Relaxed structures from a DFT study of interstitial H in amorphous In2O3

They can include metastable forms and reference structures, such as a clean host or a free molecule. Learned potentials proposed many of the starting structures, and made any amorphous part.

A periodic cell (1 H, 72 In and 108 O atoms, charge +1), relaxed in r2SCAN:
181
Lattice="13.4625 0 0 0 13.4625 0 0 0 13.4625" pbc="T T T"
In 4.857 3.239 0.174
O 9.289 4.807 0.244
O 11.843 6.906 0.155
H 7.083 4.038 0.335
O 7.262 7.322 0.318
O 12.518 9.632 0.266
In 7.046 0.061 0.534
In 4.958 10.446 0.554
O 1.083 7.315 0.652
O 2.797 10.698 0.719
O 5.341 1.222 0.794
In 5.295 6.838 0.778
In 12.325 0.019 0.893
O 10.969 1.666 1.135
O 12.181 4.326 1.11
In 8.589 10.537 1.061
O 8.267 1.714 1.231
O 6.716 4.197 1.237
In 10.939 8.416 1.197
O 0.24 11.902 1.211
O 2.929 0.222 1.502
O 3.167 3.422 1.556
O 3.395 6.47 1.62
In 2.662 8.526 1.619
In 8.183 6.031 1.662
O 5.766 12.072 1.699
O 8.432 12.458 1.738
O 0.112 1.97 1.782
In 12.929 6.132 1.854
In 2.048 11.906 2.348
O 9.734 7.235 2.431
O 4.628 9.254 2.443
In 12.897 10.197 2.408
In 9.632 0.494 2.537
O 10.597 10.108 2.57
In 4.741 0.277 2.696
In 2.003 1.891 2.654
In 11.839 2.917 2.717
O 6.25 6.498 2.704
In 7.859 3.054 2.79
O 7.735 9.826 2.831
O 12.649 8.061 2.865
O 1.495 9.79 2.949
O 11.492 13.066 2.914
In 2.936 4.94 2.974
O 1.028 5.837 3.182
O 1.319 0.049 3.602
O 9.787 2.319 3.601
O 8.378 4.981 3.559
In 6.253 8.404 3.584
In 7.004 11.686 3.597
O 11.964 4.864 3.694
O 6.481 0.265 3.816
O 3.629 11.925 3.764
In 9.598 8.66 4.03
O 6.349 3.148 4.114
O 3.675 1.404 4.199
O 1.853 3.405 4.227
In 0.786 7.822 4.3
O 2.904 7.953 4.276
O 12.886 11.226 4.35
In 10.756 11.557 4.378
In 10.149 5.454 4.492
In 3.668 9.914 4.456
O 8.829 12.439 4.491
In 12.99 0.05 4.599
O 12.476 2.1 4.572
O 4.168 4.86 4.608
In 6.322 5.269 4.663
In 0.246 4.557 4.881
O 7.88 7.943 4.869
O 5.78 10.358 4.984
In 2.806 13.219 5.211
O 10.646 7.218 5.29
O 5.517 7.215 5.404
In 6.572 1.579 5.463
O 10.263 9.958 5.557
In 10.716 1.986 5.744
In 3.32 3.05 5.792
O 1.23 6.269 5.758
In 3.536 6.557 5.799
O 11.205 13.197 5.846
O 10.274 4.085 6.121
O 13.293 8.705 6.056
O 2.443 10.281 6.145
O 0.948 12.808 6.205
O 8.611 1.665 6.259
In 0.367 10.745 6.256
In 8.72 12.925 6.546
O 6.911 4.468 6.606
In 6.874 8.582 6.55
O 5.021 2.174 6.771
O 13.122 4.064 6.753
In 11.23 8.56 6.756
O 6.644 13.251 6.797
O 3.929 12.746 6.972
O 2.005 1.873 7.056
In 5.723 11.357 7.1
O 3.791 4.757 7.199
O 7.68 10.517 7.267
In 8.635 3.722 7.426
In 0.719 7.217 7.579
O 2.977 7.466 7.586
O 11.584 1.736 7.703
In 11.538 4.975 7.704
O 5.072 9.457 7.665
O 12.101 6.987 8.022
O 12.63 11.124 8.003
In 2.023 13.322 8.019
In 0.177 2.515 8.078
In 5.506 3.858 8.104
In 2.977 9.568 8.089
In 11.689 13.089 8.117
O 9.683 12.405 8.247
In 5.21 0.538 8.291
O 7.067 7.524 8.273
O 9.64 5.372 8.456
O 10.12 8.809 8.537
O 1.113 5.558 8.848
O 1.119 8.837 8.817
O 0.198 0.366 8.879
In 3.115 5.824 8.951
In 9.007 10.509 8.951
O 2.097 11.406 9.03
O 8.96 2.613 9.121
O 5.9 2.111 9.374
O 12.219 3.842 9.357
O 5.585 12.125 9.402
O 3.415 0.531 9.525
In 8.206 6.359 9.52
O 6.93 4.655 9.567
In 5.76 8.516 9.565
In 0.18 10.367 9.769
O 4.113 4.215 9.904
In 11.195 7.597 9.876
O 1.118 2.754 10.044
In 10.802 2.482 10.059
O 4.336 6.982 10.2
O 4.07 9.747 10.225
O 11.359 0.469 10.318
In 3.131 2.44 10.347
O 7.398 9.745 10.353
In 3.627 11.895 10.412
In 7.458 2.69 10.585
In 0.32 4.766 10.569
O 9.763 11.216 10.826
In 0.05 0.244 10.917
O 12.196 9.092 10.919
O 6.8 7.106 11.003
In 5.567 5.331 11.127
O 12.373 6.277 11.097
O 9.579 6.964 11.145
In 6.634 11.477 11.254
In 3.114 8.317 11.417
O 13.08 11.668 11.359
O 1.771 6.714 11.512
In 9.754 13.196 11.538
O 9.146 1.818 11.632
O 1.377 9.486 11.704
O 2.131 12.767 11.811
O 11.317 3.491 12.028
In 7.983 8.416 12.132
O 7.674 13.038 12.088
O 6.442 3.598 12.155
In 11.286 10.594 12.179
O 3.633 2.136 12.289
In 13.444 7.886 12.327
O 4.793 11.998 12.287
In 10.812 5.551 12.417
O 1.031 4.289 12.52
O 13.259 1.017 12.739
O 4.44 5.314 12.934
In 1.137 11.172 12.86
In 3.647 0.231 13.023
O 6.935 10.214 13.118
O 9.65 9.328 13.203
O 10.818 12.418 13.219
In 13.164 2.972 13.344
In 2.336 5.706 13.279
O 4.173 8.458 13.287
In 9.701 2.783 13.379

A periodic cell (1 H, 72 In and 108 O atoms, charge +1), relaxed in HSE06:
181
Lattice="13.4625 0 0 0 13.4625 0 0 0 13.4625" pbc="T T T"
In 4.856 3.233 0.171
O 11.828 6.909 0.167
H 7.084 4.023 0.337
O 9.309 4.809 0.251
O 7.239 7.281 0.294
O 12.471 9.625 0.277
In 7.052 0.068 0.547
In 4.948 10.448 0.58
O 1.075 7.315 0.66
O 2.81 10.702 0.724
O 5.349 1.218 0.799
In 5.279 6.827 0.784
In 12.363 0.033 0.88
O 10.996 1.686 1.122
O 12.249 4.33 1.146
In 8.515 10.536 1.055
O 8.283 1.718 1.226
O 6.722 4.174 1.236
In 10.899 8.431 1.173
O 0.247 11.888 1.186
O 2.94 0.207 1.503
O 3.184 3.397 1.579
O 3.381 6.456 1.618
In 2.661 8.52 1.62
In 8.179 6.028 1.655
O 5.776 12.074 1.705
O 8.453 12.464 1.723
O 0.134 1.952 1.768
In 12.946 6.158 1.855
In 2.039 11.895 2.344
O 9.689 7.278 2.395
In 12.885 10.178 2.406
In 9.673 0.501 2.472
O 4.618 9.242 2.459
O 10.604 10.083 2.591
In 4.737 0.264 2.696
In 2.008 1.873 2.666
In 11.874 2.91 2.719
O 6.256 6.493 2.699
In 7.883 3.053 2.79
O 7.676 9.845 2.807
O 12.661 8.047 2.887
O 1.481 9.779 2.916
O 11.492 13.044 2.885
In 2.922 4.923 2.968
O 1.029 5.833 3.194
O 8.398 4.981 3.547
O 1.312 0.029 3.592
O 9.788 2.294 3.58
In 6.249 8.392 3.581
In 6.99 11.674 3.628
O 11.97 4.831 3.725
O 3.604 11.906 3.765
O 6.443 0.233 3.852
In 9.614 8.631 4.033
O 6.389 3.135 4.121
O 3.651 1.382 4.192
O 1.845 3.4 4.238
In 0.788 7.823 4.312
O 2.894 7.971 4.303
O 12.88 11.217 4.344
In 10.742 11.541 4.371
In 10.158 5.39 4.516
In 3.667 9.916 4.472
O 8.803 12.367 4.536
In 12.986 0.021 4.583
O 12.459 2.054 4.552
O 4.154 4.862 4.598
In 6.303 5.241 4.662
In 0.258 4.575 4.898
O 7.863 8.034 4.872
O 5.756 10.363 5.013
In 2.799 13.201 5.207
O 10.598 7.171 5.296
O 5.531 7.191 5.399
In 6.577 1.566 5.471
O 10.309 9.918 5.537
In 10.715 1.946 5.73
In 3.307 3.036 5.796
O 1.227 6.282 5.767
In 3.542 6.56 5.793
O 11.211 13.173 5.818
O 10.278 4.036 6.132
O 13.284 8.702 6.063
O 2.427 10.279 6.147
O 0.957 12.803 6.201
O 8.614 1.635 6.263
In 0.357 10.743 6.252
O 6.918 4.445 6.602
In 6.855 8.608 6.554
In 8.695 12.899 6.559
In 11.221 8.512 6.744
O 5.014 2.173 6.75
O 13.122 4.087 6.765
O 6.635 13.251 6.821
O 3.919 12.757 6.974
O 1.991 1.875 7.053
In 5.715 11.37 7.129
O 3.805 4.754 7.19
O 7.667 10.53 7.303
In 8.638 3.713 7.422
In 0.722 7.225 7.586
O 2.985 7.466 7.578
O 11.627 1.707 7.659
In 11.523 4.967 7.713
O 5.062 9.476 7.684
O 12.101 6.974 8.03
O 12.673 11.163 8.013
In 2.017 13.329 8.023
In 0.173 2.517 8.063
In 5.512 3.849 8.093
In 2.973 9.571 8.079
In 11.7 13.09 8.091
O 9.709 12.386 8.222
In 5.194 0.552 8.291
O 7.075 7.57 8.279
O 9.611 5.409 8.387
O 10.16 8.835 8.537
O 1.122 8.859 8.798
O 0.209 0.38 8.906
O 1.136 5.614 8.88
In 3.137 5.821 8.932
In 9.021 10.509 8.96
O 2.119 11.414 9.036
O 8.995 2.686 9.15
O 5.99 2.111 9.303
O 12.196 3.845 9.36
O 5.57 12.146 9.419
O 3.415 0.57 9.516
In 8.197 6.364 9.496
O 6.915 4.678 9.564
In 5.758 8.527 9.575
In 0.191 10.372 9.767
O 4.12 4.2 9.889
In 11.206 7.614 9.88
O 1.123 2.824 9.998
In 10.806 2.5 10.107
O 4.33 6.982 10.2
O 4.08 9.748 10.246
O 11.338 0.491 10.316
In 3.094 2.458 10.364
O 7.396 9.766 10.372
In 3.632 11.908 10.412
In 7.465 2.724 10.578
In 0.309 4.786 10.555
O 9.794 11.232 10.816
In 13.454 0.222 10.921
O 12.205 9.099 10.927
O 6.801 7.112 10.986
In 5.557 5.338 11.12
O 12.373 6.29 11.105
O 9.583 6.954 11.116
In 6.614 11.48 11.267
In 3.118 8.329 11.427
O 13.101 11.658 11.358
O 1.769 6.753 11.538
In 9.751 13.199 11.543
O 9.133 1.823 11.645
O 1.378 9.492 11.725
O 2.154 12.768 11.816
O 11.314 3.516 12.046
O 6.429 3.606 12.139
In 7.955 8.412 12.136
O 7.691 12.997 12.122
In 11.293 10.609 12.181
O 3.649 2.126 12.282
In 13.443 7.899 12.339
O 4.791 12.009 12.289
In 10.805 5.573 12.411
O 1.039 4.303 12.502
O 13.269 1.048 12.719
O 4.433 5.309 12.934
In 1.175 11.187 12.851
In 3.654 0.232 13.029
O 6.889 10.194 13.121
O 9.602 9.353 13.204
O 10.87 12.457 13.182
In 13.188 2.992 13.349
In 2.334 5.725 13.265
O 4.156 8.448 13.308
In 9.712 2.792 13.378

A periodic cell (72 In and 108 O atoms), relaxed in r2SCAN:
180
Lattice="13.4625 0 0 0 13.4625 0 0 0 13.4625" pbc="T T T"
In 5.371 3.249 0.044
O 4.015 8.335 0.079
O 11.726 6.868 0.25
In 0.674 2.929 0.266
O 7.299 7.109 0.274
O 12.455 9.518 0.303
In 6.907 13.393 0.431
O 3.057 11.226 0.47
O 9.569 4.524 0.655
O 1.082 7.144 0.711
In 4.893 10.311 0.738
In 12.406 0.107 0.847
O 12.511 4.227 0.773
In 5.343 6.695 0.831
In 8.352 10.642 0.825
O 5.366 1.271 0.921
O 10.864 1.632 0.939
O 8.152 1.558 1.13
O 0.265 11.927 1.135
In 10.795 8.383 1.266
O 6.612 4.191 1.433
O 2.439 3.319 1.516
O 2.928 0.323 1.628
In 8.18 5.798 1.616
O 3.441 6.219 1.646
O 5.76 12.006 1.729
In 12.934 6.077 1.811
In 2.627 8.205 1.905
O 8.36 12.393 1.881
O 0.013 1.787 1.961
In 9.666 0.428 2.33
In 2.115 11.866 2.279
In 12.899 10.179 2.351
In 11.677 2.907 2.469
O 9.637 7.135 2.542
O 4.602 9.188 2.567
O 1.505 9.851 2.569
In 7.802 2.912 2.684
O 10.674 10.024 2.682
In 4.751 0.229 2.784
O 6.263 6.476 2.783
O 7.757 9.784 2.774
In 1.926 1.741 2.925
O 12.646 8.001 2.852
O 11.498 13.045 2.895
In 2.785 4.773 2.971
O 0.914 5.68 3.241
O 9.755 2.216 3.472
O 11.856 4.8 3.452
In 6.343 8.381 3.54
O 8.333 4.826 3.579
In 7.086 11.661 3.633
O 3.666 11.792 3.743
O 1.302 13.32 3.674
O 6.454 0.176 3.911
O 6.266 2.941 4.027
O 2.589 7.944 4.115
In 9.55 8.647 4.091
O 3.608 1.274 4.347
O 12.876 11.184 4.343
O 1.853 3.347 4.379
In 6.304 5.008 4.419
In 10.107 5.493 4.36
In 0.519 7.664 4.399
In 10.748 11.519 4.371
O 12.447 2.175 4.489
O 4.168 4.953 4.516
In 12.942 0.065 4.552
In 3.84 9.771 4.565
O 8.843 12.352 4.627
In 0.079 4.378 4.817
O 7.81 7.929 4.979
O 5.89 10.589 5.17
O 10.708 7.176 5.291
O 5.049 8.016 5.307
In 2.799 12.938 5.253
In 6.572 1.528 5.489
O 10.247 9.931 5.62
In 10.693 1.981 5.663
In 3.431 6.596 5.665
O 1.1 6.191 5.791
O 11.258 13.213 5.849
In 3.279 2.984 5.899
O 10.29 4.096 6.001
O 2.424 10.396 6.034
O 13.239 8.708 6.141
O 8.628 1.687 6.2
In 0.291 10.766 6.243
O 0.922 12.816 6.285
O 6.858 4.536 6.44
In 6.748 8.825 6.521
In 8.712 12.899 6.62
O 13.079 4.042 6.744
O 5.046 2.256 6.796
In 11.168 8.511 6.827
O 6.681 13.39 6.94
O 3.93 12.81 7.04
O 3.762 4.856 7.145
O 1.976 1.908 7.162
In 5.736 11.513 7.243
In 8.597 3.775 7.262
O 2.915 7.549 7.44
O 7.691 10.637 7.382
In 0.684 7.226 7.608
O 11.543 1.753 7.715
In 11.506 4.994 7.653
O 4.971 9.668 7.897
In 5.488 4.002 8.033
In 2.896 9.651 7.955
In 0.175 2.536 8.102
O 12.092 6.967 8.12
O 12.662 11.126 8.052
In 11.731 13.083 8.115
In 2.027 13.36 8.078
O 6.953 7.645 8.182
O 9.582 5.384 8.296
O 9.736 12.437 8.298
In 5.2 0.67 8.353
O 10.097 8.736 8.607
O 1.147 8.885 8.816
O 0.174 0.381 8.904
O 8.899 2.579 8.945
O 1.169 5.614 8.881
In 3.151 6.016 8.921
In 9.083 10.508 9.011
O 2.238 11.412 9.121
O 12.256 3.875 9.327
O 5.73 2.3 9.444
O 6.945 4.768 9.388
In 8.221 6.506 9.353
O 5.648 12.251 9.412
O 3.411 0.656 9.538
In 5.799 8.663 9.627
In 10.775 2.47 9.799
In 0.237 10.406 9.826
O 4.107 4.419 9.907
In 11.226 7.546 10.014
O 1.166 2.732 10.051
O 4.251 7.289 10.147
O 11.363 0.567 10.417
In 3.217 2.575 10.421
In 7.49 2.731 10.425
O 7.542 9.751 10.398
In 0.364 4.745 10.547
In 3.753 12.108 10.49
O 10.062 11.194 10.753
O 6.764 7.15 10.918
O 4.545 10.066 10.9
In 0.054 0.412 10.955
O 9.488 7.028 11.033
O 12.3 9.054 10.964
In 5.662 5.389 11.059
O 12.417 6.177 11.255
In 6.5 11.29 11.361
O 13.153 11.769 11.361
O 10.503 3.507 11.643
O 1.829 6.898 11.553
In 3.203 8.516 11.551
In 9.779 13.094 11.566
O 8.594 1.374 11.664
O 1.423 9.599 11.76
O 2.229 12.972 11.783
O 6.755 3.771 12.024
In 8.043 8.277 12.128
In 11.389 10.583 12.247
O 5.146 12.649 12.244
O 1.36 4.255 12.334
O 3.829 2.295 12.356
In 0.031 7.903 12.417
O 8.004 12.219 12.562
In 11.104 5.169 12.701
O 0.051 1.167 12.812
In 1.266 11.363 12.802
O 4.566 5.284 12.878
In 3.663 0.371 13.149
In 9.366 2.634 13.183
In 2.478 5.755 13.176
O 9.585 9.335 13.241
O 6.681 9.91 13.151
O 10.936 12.429 13.236

A periodic cell (72 In and 108 O atoms), relaxed in HSE06:
180
Lattice="13.4625 0 0 0 13.4625 0 0 0 13.4625" pbc="T T T"
In 5.39 3.248 0.016
O 4.016 8.331 0.088
In 0.651 2.931 0.28
O 11.736 6.863 0.288
O 7.282 7.104 0.253
O 12.416 9.513 0.308
O 3.051 11.204 0.497
In 6.921 13.401 0.473
O 9.551 4.532 0.608
O 1.078 7.15 0.729
O 12.522 4.232 0.847
In 5.334 6.684 0.816
In 4.885 10.31 0.765
In 8.299 10.639 0.829
In 12.418 0.098 0.851
O 5.375 1.273 0.903
O 10.893 1.629 0.977
O 8.183 1.56 1.112
O 0.264 11.914 1.123
In 10.757 8.394 1.23
O 6.628 4.181 1.408
O 2.404 3.316 1.539
O 2.938 0.315 1.622
In 8.184 5.808 1.591
O 3.434 6.21 1.635
O 5.756 12.02 1.723
In 12.944 6.1 1.852
In 2.628 8.202 1.908
O 8.371 12.395 1.881
O 0.02 1.768 1.965
In 9.68 0.426 2.329
In 2.101 11.86 2.283
In 12.891 10.148 2.358
In 11.708 2.874 2.532
O 9.617 7.16 2.5
O 4.595 9.189 2.577
O 1.492 9.843 2.551
In 7.834 2.925 2.651
O 7.689 9.81 2.742
O 10.679 9.99 2.694
In 4.743 0.22 2.778
O 6.268 6.47 2.766
In 1.924 1.732 2.927
O 12.665 7.995 2.899
O 11.485 13.016 2.895
In 2.779 4.773 2.97
O 0.926 5.684 3.262
O 9.745 2.206 3.464
O 11.875 4.772 3.502
In 6.339 8.369 3.525
O 8.349 4.839 3.553
In 7.085 11.659 3.651
O 1.294 13.315 3.668
O 3.64 11.784 3.75
O 6.423 0.153 3.924
O 6.32 2.919 4.008
O 2.599 7.951 4.115
In 9.581 8.599 4.087
O 3.587 1.266 4.327
O 12.871 11.169 4.349
O 1.857 3.352 4.392
In 6.305 4.973 4.385
In 10.115 5.422 4.393
In 0.548 7.687 4.422
In 10.743 11.495 4.38
In 12.935 0.032 4.543
O 12.422 2.118 4.505
O 4.181 4.994 4.485
In 3.85 9.778 4.574
O 8.836 12.308 4.659
In 0.113 4.421 4.853
O 7.806 8 4.961
O 5.877 10.614 5.196
In 2.794 12.945 5.248
O 10.668 7.127 5.301
O 5.056 8.039 5.298
In 6.598 1.518 5.482
O 10.273 9.886 5.596
In 10.698 1.936 5.705
In 3.453 6.612 5.655
O 1.1 6.211 5.806
In 3.257 2.956 5.912
O 11.275 13.184 5.853
O 10.293 4.048 6.022
O 2.414 10.362 6.035
O 8.636 1.653 6.227
O 13.233 8.708 6.154
In 0.293 10.765 6.247
O 0.94 12.803 6.282
O 6.87 4.504 6.408
In 6.749 8.867 6.506
In 8.678 12.847 6.645
O 5.038 2.248 6.753
O 13.064 4.051 6.753
In 11.165 8.474 6.815
O 6.666 13.388 6.936
O 3.908 12.821 7.036
O 3.776 4.842 7.123
O 1.952 1.902 7.16
In 8.601 3.786 7.266
In 5.716 11.524 7.261
O 2.923 7.54 7.43
O 7.688 10.674 7.396
In 0.686 7.235 7.621
O 11.573 1.727 7.728
In 11.491 4.992 7.67
In 2.899 9.648 7.948
O 4.962 9.68 7.898
In 5.501 3.984 7.999
In 0.17 2.543 8.107
O 12.093 6.959 8.131
O 12.714 11.16 8.068
In 11.744 13.076 8.111
In 2.016 13.362 8.084
O 9.557 5.448 8.222
O 6.97 7.712 8.174
In 5.18 0.676 8.334
O 9.758 12.416 8.288
O 10.162 8.797 8.598
O 1.159 8.898 8.803
O 0.189 0.4 8.946
O 1.182 5.668 8.915
In 3.168 5.995 8.888
O 8.963 2.678 8.978
In 9.082 10.507 9.025
O 2.248 11.419 9.121
O 5.832 2.292 9.345
O 12.24 3.886 9.325
In 8.194 6.519 9.321
O 6.926 4.797 9.354
O 5.618 12.266 9.4
O 3.41 0.694 9.531
In 5.781 8.668 9.621
In 10.808 2.46 9.841
In 0.254 10.399 9.83
O 4.116 4.391 9.878
O 1.174 2.824 10.013
In 11.224 7.569 10.015
O 4.231 7.283 10.13
O 11.354 0.545 10.419
In 3.176 2.591 10.433
In 7.51 2.739 10.408
O 7.515 9.774 10.402
In 0.347 4.774 10.544
In 3.743 12.119 10.482
O 10.038 11.193 10.777
O 6.737 7.154 10.902
O 4.529 10.053 10.881
In 0.006 0.358 10.982
In 5.644 5.39 11.031
O 9.447 7.101 10.957
O 12.31 9.054 10.976
O 12.4 6.189 11.275
In 6.469 11.295 11.37
O 13.165 11.738 11.37
O 8.667 1.42 11.633
O 1.826 6.917 11.594
In 3.209 8.51 11.559
In 9.763 13.089 11.57
O 10.651 3.465 11.707
O 1.432 9.596 11.774
O 2.227 12.967 11.796
O 6.715 3.768 11.967
In 8.015 8.281 12.106
In 11.394 10.594 12.242
O 5.091 12.637 12.206
O 3.831 2.296 12.346
O 1.304 4.28 12.361
In 0.035 7.909 12.433
O 7.961 12.262 12.553
O 0.041 1.174 12.808
In 11.177 5.137 12.766
In 1.291 11.355 12.809
O 4.557 5.283 12.864
In 3.666 0.379 13.143
O 6.648 9.932 13.148
In 9.441 2.616 13.19
In 2.466 5.753 13.183
O 9.534 9.348 13.242
O 10.957 12.449 13.208

A periodic cell (1 H, 72 In and 108 O atoms, charge +1), relaxed in r2SCAN:
181
Lattice="13.4625 0 0 0 13.4625 0 0 0 13.4625" pbc="T T T"
O 11.817 6.874 0.149
In 4.875 3.232 0.173
O 9.289 4.77 0.184
H 7.105 3.975 0.295
O 7.253 7.287 0.31
O 12.47 9.608 0.275
In 7.046 0.009 0.553
In 4.943 10.426 0.559
In 5.28 6.835 0.732
O 1.071 7.311 0.673
O 2.799 10.655 0.737
O 5.355 1.202 0.797
In 12.357 0.014 0.88
O 11.012 1.646 1.139
O 12.153 4.294 1.106
In 8.587 10.482 1.103
O 8.322 1.64 1.185
O 6.754 4.12 1.208
In 10.916 8.356 1.24
O 0.243 11.905 1.189
O 2.941 0.175 1.534
O 3.246 3.362 1.625
In 8.183 5.946 1.604
O 3.409 6.448 1.597
O 5.781 12.043 1.724
O 0.17 1.997 1.808
In 12.945 6.091 1.823
In 2.639 8.495 1.754
O 8.433 12.401 1.781
O 4.664 9.241 2.423
In 12.802 10.241 2.38
In 2.044 11.834 2.377
In 9.679 0.432 2.517
O 9.659 7.195 2.453
O 10.556 10.081 2.584
In 4.748 0.238 2.713
In 2.042 1.851 2.708
In 11.868 2.89 2.727
O 6.263 6.411 2.695
In 7.881 2.931 2.753
O 12.565 8.002 2.833
O 1.329 9.812 2.886
O 7.76 9.772 2.913
O 11.522 13.002 2.907
In 2.983 4.929 2.971
O 1.035 5.756 3.151
O 8.418 4.873 3.493
In 6.258 8.338 3.488
O 9.81 2.253 3.591
In 7.037 11.711 3.632
O 1.324 13.456 3.619
O 11.982 4.837 3.692
O 6.524 0.304 3.78
O 3.637 11.803 3.775
O 6.337 3.075 4.043
O 2.739 7.986 4.053
In 9.453 8.595 4.063
O 3.671 1.323 4.253
O 1.953 3.43 4.286
In 0.665 7.862 4.263
In 10.161 5.43 4.446
O 12.836 11.201 4.407
In 10.727 11.516 4.426
In 6.425 5.137 4.529
O 8.848 12.47 4.524
In 12.988 0.009 4.609
O 12.5 2.067 4.581
O 4.295 5.091 4.558
In 3.844 9.804 4.593
In 0.281 4.567 4.869
O 7.721 7.744 4.918
O 5.888 10.637 5.096
In 2.82 13.081 5.213
O 10.574 7.197 5.288
O 5.083 8.06 5.293
In 6.569 1.568 5.463
O 10.133 9.908 5.559
In 10.727 1.979 5.743
O 1.211 6.332 5.718
In 3.476 6.677 5.69
In 3.292 3.008 5.872
O 11.202 13.193 5.874
O 10.286 4.08 6.09
O 13.229 8.719 6.051
O 2.451 10.281 6.135
O 0.957 12.802 6.234
O 8.614 1.705 6.257
In 0.367 10.738 6.29
O 6.913 4.525 6.522
In 6.79 8.759 6.506
In 8.727 12.954 6.584
O 13.129 4.097 6.738
In 11.17 8.541 6.748
O 5.034 2.218 6.771
O 6.665 13.349 6.862
O 3.927 12.806 7.014
O 1.985 1.92 7.149
O 3.793 4.794 7.125
In 5.736 11.473 7.154
O 7.696 10.603 7.307
In 8.632 3.761 7.383
O 2.979 7.51 7.529
In 0.703 7.249 7.56
O 11.584 1.756 7.719
In 11.524 5.001 7.674
O 5.059 9.6 7.748
O 12.089 7.009 8.015
O 12.627 11.14 8.03
In 2.021 13.364 8.042
In 0.159 2.564 8.104
In 5.513 3.917 8.063
In 2.976 9.614 8.1
In 11.704 13.106 8.136
O 6.975 7.579 8.182
In 5.202 0.607 8.342
O 9.694 12.443 8.287
O 9.608 5.451 8.355
O 10.075 8.803 8.54
O 1.12 5.603 8.83
O 1.111 8.879 8.779
O 0.198 0.4 8.906
In 3.126 5.859 8.879
In 9.016 10.534 8.976
O 8.988 2.707 9.109
O 2.096 11.441 9.051
O 5.944 2.188 9.347
O 12.207 3.898 9.342
In 8.18 6.447 9.419
O 5.591 12.194 9.448
O 6.921 4.725 9.504
O 3.411 0.583 9.558
In 5.741 8.561 9.565
In 0.178 10.377 9.794
O 4.102 4.243 9.857
In 11.188 7.615 9.873
In 10.825 2.491 10.039
O 1.099 2.816 10.064
O 4.311 7.01 10.173
O 11.369 0.479 10.333
O 4.065 9.781 10.274
In 3.104 2.493 10.371
O 7.398 9.763 10.364
In 3.634 11.925 10.432
In 7.491 2.759 10.565
In 0.334 4.822 10.566
O 9.777 11.214 10.844
In 0.048 0.236 10.937
O 12.184 9.104 10.922
O 6.792 7.137 10.96
In 5.556 5.358 11.088
O 12.366 6.3 11.09
O 9.557 6.958 11.104
In 6.631 11.479 11.281
In 3.102 8.33 11.428
O 13.082 11.672 11.39
O 1.739 6.737 11.51
In 9.758 13.2 11.539
O 9.154 1.825 11.602
O 1.355 9.492 11.696
O 2.146 12.773 11.832
O 11.348 3.483 12.008
O 6.445 3.64 12.12
In 7.981 8.407 12.128
O 7.696 13.017 12.113
In 11.278 10.59 12.209
O 3.634 2.147 12.301
O 4.803 12.005 12.319
In 10.8 5.542 12.37
In 13.421 7.903 12.354
O 1.041 4.318 12.529
O 13.306 1.031 12.754
O 4.431 5.301 12.905
In 1.168 11.168 12.872
In 3.653 0.243 13.051
O 9.639 9.286 13.227
O 6.939 10.19 13.15
O 10.821 12.432 13.228
In 2.336 5.745 13.268
O 4.179 8.443 13.271
In 9.758 2.751 13.357
In 13.203 2.981 13.354
